Relaxed crystal structures

CdCO3 (R-3c), relaxed in r2SCANh:
{"group": "R-3c", "cell": {"a": 4.929, "c": 16.287}, "sites": [["Cd", "6b", 0, 0, 0], ["C", "6a", 0, 0, 0.25], ["O", "18e", 0.26, 0, 0.25]]}

MgCd(CO3)2 (R-3), relaxed in r2SCANh:
{"group": "R-3", "cell": {"a": 4.773, "c": 15.559}, "sites": [["Cd", "3a", 0, 0, 0], ["Mg", "3b", 0, 0, 0.5], ["C", "6c", 0, 0, 0.2447], ["O", "18f", 0.2531, -0.028, 0.2451]]}

CdS2O7 (C2), relaxed in r2SCANh:
{"group": "C2", "cell": {"a": 6.884, "b": 8.458, "c": 4.869, "beta": 101.14}, "sites": [["Cd", "2a", 0, 0.349, 0], ["S", "4c", 0.19, 0.0002, 0.4163], ["O", "2b", 0, -0.0877, 0.5], ["O", "4c", 0.3289, 0.0183, 0.6777], ["O", "4c", 0.1227, 0.1492, 0.2915], ["O", "4c", 0.246, -0.114, 0.2263]]}

CdS2O6 (R-3), relaxed in r2SCANh:
{"group": "R-3", "cell": {"a": 5.218, "c": 16.529}, "sites": [["Cd", "3a", 0, 0, 0], ["S", "6c", 0, 0, 0.435], ["O", "18f", 0.2802, 0.0225, 0.4134]]}

CdS2O7 (P1), relaxed in r2SCANh:
{"group": "P1", "cell": {"a": 5.166, "b": 5.18, "c": 6.86, "alpha": 70.31, "beta": 111.71, "gamma": 122.91}, "sites": [["Cd", "1a", 0, 0, 0], ["S", "1a", 0.3797, 0.5527, 0.2695], ["S", "1a", 0.589, 0.3708, 0.7295], ["O", "1a", 0.6348, 0.566, 0.4953], ["O", "1a", 0.5602, 0.617, 0.1252], ["O", "1a", 0.3106, 0.7957, 0.2514], ["O", "1a", 0.1128, 0.2401, 0.2743], ["O", "1a", 0.2861, 0.3063, 0.7428], ["O", "1a", 0.6095, 0.0958, 0.7481], ["O", "1a", 0.8641, 0.5869, 0.8604]]}
